Relaxed structures: P63mc BeO(0001)B on R-3 CaSnO3(0001)

4 cells of BeO(0001)B on 1 of CaSnO3(0001), with [11-20] along [1-210]; the film is strained by +2.4% and +2.4% in the plane and −0.7% along its normal. The learned potential PET-MAD placed the film on the substrate, for up to three pairs of terminations. DFT then relaxed up to 6 Å on each side of the interface, with the rest of the substrate held and the rest of the film rigid, and the same atoms of each slab alone.

The interface (36 Be, 8 Ca, 60 O and 8 Sn atoms), relaxed in r2SCAN+rVV10:
112
Lattice="5.5036 0 0 -2.7518 4.7662 0 0 0 51.84" pbc="T T F"
Ca -2.751 4.766 6.704
O 3.435 0.041 7.371
O 1.07 1.768 7.374
O 3.75 2.955 7.374
Sn 0.001 3.176 8.395
Sn 2.752 1.588 8.61
O -0.977 1.83 9.68
O 1.655 3.001 9.681
O -0.673 4.697 9.683
Ca -2.75 4.765 10.631
Ca 0 3.178 11.509
O 3.876 0.171 12.446
O 0.962 1.324 12.446
O 3.418 3.271 12.446
Sn 2.752 1.589 13.419
Sn 0 0 13.8
O 1.79 0.264 14.773
O 4.38 1.418 14.773
O 2.086 3.084 14.773
Ca 0 3.178 15.71
Ca 2.752 1.589 16.593
O 0.666 1.683 17.53
O -1.628 3.348 17.53
O 0.962 4.502 17.53
Sn 0 0 18.504
Sn 0 3.178 18.884
O -0.666 1.495 19.858
O 1.79 3.442 19.858
O -1.124 4.596 19.858
Ca 2.749 1.589 20.773
Ca 5.502 0 21.678
O 3.399 0.069 22.645
O 1.149 1.728 22.601
O 3.785 2.958 22.589
Sn 0.057 3.152 23.659
Sn 2.808 1.623 23.896
O -0.926 1.829 24.842
O 1.732 3.04 24.818
O 2.253 0.02 25.157
Ca 5.442 0.001 25.746
Be 2.553 0.069 26.712
O 3.857 0.854 27.542
O 1.246 0.885 27.587
O -0.195 3.426 27.641
O 2.575 3.36 27.734
Be -0.192 1.795 28.048
Be 2.561 1.814 28.151
Be 1.232 4.078 28.241
Be -1.607 4.082 28.268
O -0.195 1.747 29.736
O 2.563 1.741 29.806
O 1.186 4.127 29.849
O -1.564 4.129 29.862
Be 1.186 0.956 30.331
Be 3.936 0.953 30.331
Be -0.189 3.331 30.345
Be 2.561 3.328 30.358
O 1.186 0.95 31.979
O 3.938 0.95 31.979
O -0.19 3.333 31.979
O 2.562 3.333 31.979
Be -0.19 1.745 32.498
Be 2.562 1.745 32.498
Be -1.566 4.128 32.498
Be 1.186 4.128 32.498
O -0.19 1.745 34.147
O 2.562 1.745 34.147
O -1.566 4.128 34.147
O 1.186 4.128 34.147
Be 1.185 0.95 34.665
Be 3.937 0.95 34.665
Be -0.19 3.333 34.665
Be 2.561 3.333 34.665
O 1.186 0.95 36.315
O 3.938 0.95 36.315
O -0.19 3.333 36.315
O 2.562 3.333 36.315
Be -0.19 1.745 36.834
Be 2.562 1.745 36.834
Be -1.566 4.128 36.834
Be 1.186 4.128 36.834
O -0.19 1.745 38.483
O 2.562 1.745 38.483
O -1.566 4.128 38.483
O 1.186 4.128 38.483
Be 1.185 0.95 39.002
Be 3.937 0.95 39.002
Be -0.19 3.333 39.002
Be 2.561 3.333 39.002
O 1.186 0.95 40.651
O 3.938 0.95 40.651
O -0.19 3.333 40.651
O 2.562 3.333 40.651
Be -0.19 1.745 41.17
Be 2.562 1.745 41.17
Be -1.566 4.128 41.17
Be 1.186 4.128 41.17
O 2.563 1.744 42.802
O -0.189 1.758 42.814
O -1.553 4.122 42.814
O 1.178 4.122 42.814
Be -0.188 3.334 43.258
Be 1.221 0.972 43.374
Be 3.904 0.971 43.372
Be 2.564 3.293 43.371
O 1.108 0.907 44.967
O 4.013 0.907 44.965
O -0.19 3.334 44.999
O 2.562 3.418 44.964
Be -0.191 1.702 45.142
Be -1.604 4.149 45.14
Be 1.226 4.149 45.138

The strained slab of P63mc BeO(0001)B alone (36 Be and 36 O atoms), relaxed in r2SCAN+rVV10:
72
Lattice="5.5036 0 0 -2.7518 4.7662 0 0 0 32" pbc="T T F"
Be 3.935 2.538 6.968
O 3.934 1.055 7.487
O -0.285 3.279 7.487
O 2.651 3.279 7.487
O 1.183 0.949 7.644
Be 1.183 4.126 7.89
Be -0.089 1.683 8.125
Be 2.455 1.683 8.125
Be -1.569 4.247 8.125
O 1.183 4.126 9.615
O -0.194 1.743 9.737
O 2.559 1.743 9.737
O -1.569 4.125 9.737
Be 3.935 0.944 10.228
Be -0.189 3.334 10.228
Be 2.555 3.334 10.228
Be 1.183 0.948 10.26
O 1.183 0.948 11.873
O 3.935 0.948 11.873
O -0.193 3.331 11.873
O 2.559 3.331 11.873
Be -0.193 1.743 12.392
Be 2.559 1.743 12.392
Be -1.569 4.126 12.392
Be 1.183 4.126 12.392
O -0.193 1.743 14.041
O 2.559 1.743 14.041
O -1.569 4.126 14.041
O 1.183 4.126 14.041
Be 1.183 0.947 14.559
Be 3.934 0.947 14.559
Be -0.193 3.33 14.559
Be 2.558 3.33 14.559
O 1.183 0.948 16.209
O 3.935 0.948 16.209
O -0.193 3.331 16.209
O 2.559 3.331 16.209
Be -0.193 1.743 16.728
Be 2.559 1.743 16.728
Be -1.569 4.126 16.728
Be 1.183 4.126 16.728
O -0.193 1.743 18.378
O 2.559 1.743 18.378
O -1.569 4.126 18.378
O 1.183 4.126 18.378
Be 1.183 0.947 18.896
Be 3.934 0.947 18.896
Be -0.193 3.33 18.896
Be 2.558 3.33 18.896
O 1.183 0.948 20.545
O 3.935 0.948 20.545
O -0.193 3.331 20.545
O 2.559 3.331 20.545
Be -0.193 1.743 21.064
Be 2.559 1.743 21.064
Be -1.569 4.126 21.064
Be 1.183 4.126 21.064
O 2.56 1.742 22.696
O -0.192 1.756 22.708
O -1.556 4.12 22.708
O 1.175 4.119 22.708
Be -0.191 3.332 23.152
Be 1.219 0.969 23.268
Be 3.901 0.968 23.266
Be 2.561 3.29 23.265
O 1.105 0.905 24.861
O 4.011 0.904 24.859
O -0.193 3.332 24.893
O 2.559 3.415 24.858
Be -0.194 1.7 25.036
Be -1.607 4.147 25.034
Be 1.223 4.147 25.032
